Relaxed structures from a DFT study of the reaction H* + H* → H2(g) (recombinative desorption) at the two atoms of one dimer (Ge-H and Ge-H) on otherwise clean Ge(001)-2×1, strained by +1.5% in its plane

They can include metastable forms and reference structures, such as a clean host or a free molecule. Learned potentials proposed many of the starting structures, and made any amorphous part.

A slab (Ge112H34), relaxed in r2SCAN+rVV10 with the first 64 atoms held:
146
Lattice="16.241 0 0 0 16.241 0 0 0 22.5" pbc="T T F"
H 2.03 0.848 6
H 6.09 0.848 6
H 10.151 0.848 6
H 14.211 0.848 6
H 2.03 3.212 6
H 6.09 3.212 6
H 10.151 3.212 6
H 14.211 3.212 6
H 2.03 4.908 6
H 6.09 4.908 6
H 10.151 4.908 6
H 14.211 4.908 6
H 2.03 7.272 6
H 6.09 7.272 6
H 10.151 7.272 6
H 14.211 7.272 6
H 2.03 8.969 6
H 6.09 8.969 6
H 10.151 8.969 6
H 14.211 8.969 6
H 2.03 11.333 6
H 6.09 11.333 6
H 10.151 11.333 6
H 14.211 11.333 6
H 2.03 13.029 6
H 6.09 13.029 6
H 10.151 13.029 6
H 14.211 13.029 6
H 2.03 15.393 6
H 6.09 15.393 6
H 10.151 15.393 6
H 14.211 15.393 6
Ge 2.03 2.03 6.987
Ge 6.09 2.03 6.987
Ge 10.151 2.03 6.987
Ge 14.211 2.03 6.987
Ge 2.03 6.09 6.987
Ge 6.09 6.09 6.987
Ge 10.151 6.09 6.987
Ge 14.211 6.09 6.987
Ge 2.03 10.151 6.987
Ge 6.09 10.151 6.987
Ge 10.151 10.151 6.987
Ge 14.211 10.151 6.987
Ge 2.03 14.211 6.987
Ge 6.09 14.211 6.987
Ge 10.151 14.211 6.987
Ge 14.211 14.211 6.987
Ge 0 2.03 8.387
Ge 4.06 2.03 8.387
Ge 8.12 2.03 8.387
Ge 12.181 2.03 8.387
Ge 0 6.09 8.387
Ge 4.06 6.09 8.387
Ge 8.12 6.09 8.387
Ge 12.181 6.09 8.387
Ge 0 10.151 8.387
Ge 4.06 10.151 8.387
Ge 8.12 10.151 8.387
Ge 12.181 10.151 8.387
Ge 0 14.211 8.387
Ge 4.06 14.211 8.387
Ge 8.12 14.211 8.387
Ge 12.181 14.211 8.387
Ge 4.126 0 9.778
Ge 8.11 0 9.785
Ge 12.244 0 9.779
Ge 16.228 0 9.786
Ge 4.078 4.06 9.785
Ge 8.061 4.059 9.78
Ge 12.194 4.057 9.78
Ge 16.18 4.06 9.777
Ge 4.127 8.12 9.78
Ge 8.101 8.12 9.78
Ge 12.23 8.12 9.777
Ge 16.229 8.121 9.785
Ge 4.078 12.18 9.785
Ge 8.061 12.182 9.779
Ge 12.195 12.184 9.779
Ge 16.18 12.182 9.777
Ge 2.068 0.001 11.08
Ge 10.19 -0.001 11.087
Ge 1.996 4.061 11.079
Ge 10.122 4.058 11.08
Ge 2.068 8.121 11.082
Ge 10.173 8.12 11.082
Ge 1.996 12.181 11.079
Ge 10.123 12.179 11.079
Ge 6.119 0 11.277
Ge 14.237 0.001 11.279
Ge 6.066 4.066 11.281
Ge 14.183 4.055 11.269
Ge 6.118 8.121 11.282
Ge 14.229 8.121 11.265
Ge 6.067 12.176 11.28
Ge 14.182 12.188 11.27
Ge 10.111 6.082 12.431
Ge 10.111 10.158 12.432
Ge 2.03 2.031 12.451
Ge 10.147 2.03 12.458
Ge 2.031 6.089 12.452
Ge 2.031 10.153 12.454
Ge 2.031 14.211 12.45
Ge 10.147 14.206 12.455
Ge 6.087 2.032 12.723
Ge 14.21 2.031 12.729
Ge 6.107 6.09 12.738
Ge 14.222 6.09 12.71
Ge 6.107 10.152 12.736
Ge 14.221 10.152 12.709
Ge 6.089 14.21 12.724
Ge 14.21 14.211 12.731
Ge 3.962 1.91 14.04
Ge 12.083 1.895 14.05
Ge 0.098 2.153 14.041
Ge 8.209 2.156 14.046
Ge 0.098 5.963 14.044
Ge 8.248 6.006 14.033
Ge 12.069 6.117 13.979
Ge 3.969 6.218 14.038
Ge 3.97 10.028 14.038
Ge 12.068 10.127 13.979
Ge 8.247 10.237 14.033
Ge 0.097 10.275 14.044
Ge 0.098 14.084 14.042
Ge 8.213 14.087 14.043
Ge 3.963 14.335 14.041
Ge 12.081 14.351 14.048
Ge 9.112 0.002 14.816
Ge 11.125 4.015 14.829
Ge 3.067 4.066 14.814
Ge 0.997 8.119 14.812
Ge 3.067 12.179 14.814
Ge 11.125 12.231 14.829
Ge 0.997 16.239 14.812
Ge 8.82 8.122 15.185
Ge 11.322 8.123 15.217
Ge 3.397 0.002 15.625
Ge 11.514 0.002 15.636
Ge 0.663 4.056 15.63
Ge 8.737 4.08 15.613
Ge 3.396 8.123 15.623
Ge 0.663 12.181 15.63
Ge 8.737 12.163 15.613
H 11.89 8.122 16.647
H 8.386 8.12 16.663

A slab (Ge112H34), relaxed in r2SCAN+rVV10 with the first 64 atoms held:
146
Lattice="16.241 0 0 0 16.241 0 0 0 22.5" pbc="T T F"
H 2.03 0.848 6
H 6.09 0.848 6
H 10.151 0.848 6
H 14.211 0.848 6
H 2.03 3.212 6
H 6.09 3.212 6
H 10.151 3.212 6
H 14.211 3.212 6
H 2.03 4.908 6
H 6.09 4.908 6
H 10.151 4.908 6
H 14.211 4.908 6
H 2.03 7.272 6
H 6.09 7.272 6
H 10.151 7.272 6
H 14.211 7.272 6
H 2.03 8.969 6
H 6.09 8.969 6
H 10.151 8.969 6
H 14.211 8.969 6
H 2.03 11.333 6
H 6.09 11.333 6
H 10.151 11.333 6
H 14.211 11.333 6
H 2.03 13.029 6
H 6.09 13.029 6
H 10.151 13.029 6
H 14.211 13.029 6
H 2.03 15.393 6
H 6.09 15.393 6
H 10.151 15.393 6
H 14.211 15.393 6
Ge 2.03 2.03 6.987
Ge 6.09 2.03 6.987
Ge 10.151 2.03 6.987
Ge 14.211 2.03 6.987
Ge 2.03 6.09 6.987
Ge 6.09 6.09 6.987
Ge 10.151 6.09 6.987
Ge 14.211 6.09 6.987
Ge 2.03 10.151 6.987
Ge 6.09 10.151 6.987
Ge 10.151 10.151 6.987
Ge 14.211 10.151 6.987
Ge 2.03 14.211 6.987
Ge 6.09 14.211 6.987
Ge 10.151 14.211 6.987
Ge 14.211 14.211 6.987
Ge 0 2.03 8.387
Ge 4.06 2.03 8.387
Ge 8.12 2.03 8.387
Ge 12.181 2.03 8.387
Ge 0 6.09 8.387
Ge 4.06 6.09 8.387
Ge 8.12 6.09 8.387
Ge 12.181 6.09 8.387
Ge 0 10.151 8.387
Ge 4.06 10.151 8.387
Ge 8.12 10.151 8.387
Ge 12.181 10.151 8.387
Ge 0 14.211 8.387
Ge 4.06 14.211 8.387
Ge 8.12 14.211 8.387
Ge 12.181 14.211 8.387
Ge 4.074 0 9.786
Ge 8.056 0 9.779
Ge 12.191 -0.001 9.785
Ge 16.175 0 9.778
Ge 4.122 4.059 9.777
Ge 8.107 4.057 9.779
Ge 12.242 4.059 9.779
Ge 16.224 4.061 9.785
Ge 4.072 8.12 9.784
Ge 8.071 8.12 9.776
Ge 12.2 8.12 9.78
Ge 16.174 8.121 9.78
Ge 4.122 12.182 9.777
Ge 8.108 12.184 9.78
Ge 12.242 12.182 9.78
Ge 16.224 12.181 9.785
Ge 1.992 0.002 11.079
Ge 10.111 0 11.086
Ge 2.066 4.062 11.079
Ge 10.179 4.061 11.078
Ge 1.992 8.122 11.082
Ge 10.127 8.12 11.081
Ge 2.065 12.183 11.079
Ge 10.18 12.182 11.079
Ge 6.065 -0.001 11.279
Ge 14.182 0 11.277
Ge 6.12 4.053 11.269
Ge 14.235 4.066 11.281
Ge 6.072 8.12 11.265
Ge 14.183 8.12 11.283
Ge 6.119 12.186 11.27
Ge 14.236 12.174 11.281
Ge 2.031 2.033 12.45
Ge 10.192 6.082 12.431
Ge 10.192 10.158 12.43
Ge 10.157 2.032 12.454
Ge 2.03 6.09 12.455
Ge 2.031 10.155 12.451
Ge 2.031 14.213 12.453
Ge 10.156 14.21 12.458
Ge 6.092 2.03 12.731
Ge 14.215 2.031 12.725
Ge 6.081 6.088 12.708
Ge 14.195 6.089 12.737
Ge 6.08 10.151 12.709
Ge 14.195 10.151 12.738
Ge 6.092 14.209 12.729
Ge 14.215 14.209 12.724
Ge 0.099 1.905 14.041
Ge 8.222 1.89 14.046
Ge 3.962 2.152 14.04
Ge 12.091 2.154 14.043
Ge 3.965 5.961 14.046
Ge 12.055 6.004 14.033
Ge 8.234 6.115 13.979
Ge 0.091 6.213 14.039
Ge 0.093 10.023 14.038
Ge 8.234 10.124 13.978
Ge 12.054 10.236 14.033
Ge 3.962 10.274 14.043
Ge 3.965 14.083 14.044
Ge 12.093 14.085 14.047
Ge 0.098 14.332 14.042
Ge 8.22 14.349 14.049
Ge 11.192 -0.001 14.817
Ge 9.179 4.011 14.825
Ge 0.993 4.061 14.815
Ge 3.065 8.117 14.81
Ge 0.994 12.175 14.814
Ge 9.179 12.228 14.826
Ge 3.065 16.237 14.811
Ge 8.982 8.12 15.217
Ge 11.484 8.12 15.185
Ge 8.79 0 15.636
Ge 3.398 4.055 15.631
Ge 11.565 4.077 15.616
Ge 0.665 8.118 15.622
Ge 3.399 12.179 15.632
Ge 11.564 12.162 15.617
Ge 0.664 16.239 15.627
H 8.414 8.119 16.647
H 11.918 8.121 16.664

A slab (Ge112H32), relaxed in r2SCAN+rVV10 with the first 64 atoms held:
144
Lattice="16.241 0 0 0 16.241 0 0 0 22.5" pbc="T T F"
H 2.03 0.848 6
H 6.09 0.848 6
H 10.151 0.848 6
H 14.211 0.848 6
H 2.03 3.212 6
H 6.09 3.212 6
H 10.151 3.212 6
H 14.211 3.212 6
H 2.03 4.908 6
H 6.09 4.908 6
H 10.151 4.908 6
H 14.211 4.908 6
H 2.03 7.272 6
H 6.09 7.272 6
H 10.151 7.272 6
H 14.211 7.272 6
H 2.03 8.969 6
H 6.09 8.969 6
H 10.151 8.969 6
H 14.211 8.969 6
H 2.03 11.333 6
H 6.09 11.333 6
H 10.151 11.333 6
H 14.211 11.333 6
H 2.03 13.029 6
H 6.09 13.029 6
H 10.151 13.029 6
H 14.211 13.029 6
H 2.03 15.393 6
H 6.09 15.393 6
H 10.151 15.393 6
H 14.211 15.393 6
Ge 2.03 2.03 6.987
Ge 6.09 2.03 6.987
Ge 10.151 2.03 6.987
Ge 14.211 2.03 6.987
Ge 2.03 6.09 6.987
Ge 6.09 6.09 6.987
Ge 10.151 6.09 6.987
Ge 14.211 6.09 6.987
Ge 2.03 10.151 6.987
Ge 6.09 10.151 6.987
Ge 10.151 10.151 6.987
Ge 14.211 10.151 6.987
Ge 2.03 14.211 6.987
Ge 6.09 14.211 6.987
Ge 10.151 14.211 6.987
Ge 14.211 14.211 6.987
Ge 0 2.03 8.387
Ge 4.06 2.03 8.387
Ge 8.12 2.03 8.387
Ge 12.181 2.03 8.387
Ge 0 6.09 8.387
Ge 4.06 6.09 8.387
Ge 8.12 6.09 8.387
Ge 12.181 6.09 8.387
Ge 0 10.151 8.387
Ge 4.06 10.151 8.387
Ge 8.12 10.151 8.387
Ge 12.181 10.151 8.387
Ge 0 14.211 8.387
Ge 4.06 14.211 8.387
Ge 8.12 14.211 8.387
Ge 12.181 14.211 8.387
Ge 4.072 0 9.784
Ge 8.054 0 9.778
Ge 12.193 -0.001 9.784
Ge 16.174 0 9.778
Ge 4.127 4.06 9.778
Ge 8.108 4.061 9.784
Ge 12.247 4.06 9.778
Ge 16.229 4.061 9.784
Ge 4.072 8.12 9.784
Ge 8.054 8.12 9.778
Ge 12.192 8.12 9.784
Ge 16.174 8.121 9.778
Ge 4.127 12.181 9.778
Ge 8.109 12.181 9.784
Ge 12.247 12.181 9.778
Ge 16.229 12.181 9.784
Ge 1.991 0.001 11.08
Ge 10.112 -0.001 11.078
Ge 2.069 4.063 11.079
Ge 10.19 4.061 11.079
Ge 1.991 8.122 11.079
Ge 10.111 8.12 11.079
Ge 2.069 12.183 11.079
Ge 10.19 12.181 11.079
Ge 6.06 0 11.276
Ge 14.181 0 11.276
Ge 6.12 4.06 11.277
Ge 14.241 4.06 11.276
Ge 6.06 8.12 11.277
Ge 14.181 8.12 11.277
Ge 6.12 12.18 11.277
Ge 14.241 12.18 11.276
Ge 2.03 2.033 12.45
Ge 10.15 2.03 12.449
Ge 2.03 10.153 12.45
Ge 10.15 10.15 12.45
Ge 2.03 6.092 12.453
Ge 10.15 6.09 12.454
Ge 2.03 14.213 12.453
Ge 10.15 14.211 12.453
Ge 6.09 2.03 12.726
Ge 14.21 2.03 12.726
Ge 6.09 6.09 12.725
Ge 14.211 6.09 12.725
Ge 6.09 10.15 12.726
Ge 14.211 10.15 12.726
Ge 6.09 14.211 12.724
Ge 14.211 14.21 12.724
Ge 0.096 1.903 14.04
Ge 8.218 1.906 14.038
Ge 3.963 2.154 14.039
Ge 12.083 2.155 14.038
Ge 3.965 5.963 14.042
Ge 12.086 5.964 14.042
Ge 0.095 6.213 14.041
Ge 8.215 6.216 14.043
Ge 0.097 10.023 14.04
Ge 8.217 10.025 14.039
Ge 3.963 10.274 14.039
Ge 12.083 10.274 14.039
Ge 3.966 14.083 14.042
Ge 12.085 14.083 14.041
Ge 0.095 14.333 14.041
Ge 8.216 14.336 14.041
Ge 0.994 4.057 14.81
Ge 9.115 4.062 14.81
Ge 3.065 8.118 14.809
Ge 11.186 8.119 14.81
Ge 0.994 12.178 14.811
Ge 9.116 12.181 14.809
Ge 3.065 16.238 14.808
Ge 11.185 16.239 14.807
Ge 8.783 0.001 15.626
Ge 3.396 4.058 15.627
Ge 11.517 4.059 15.627
Ge 0.663 8.118 15.627
Ge 8.784 8.121 15.628
Ge 3.397 12.178 15.628
Ge 11.517 12.179 15.626
Ge 0.663 16.239 15.626
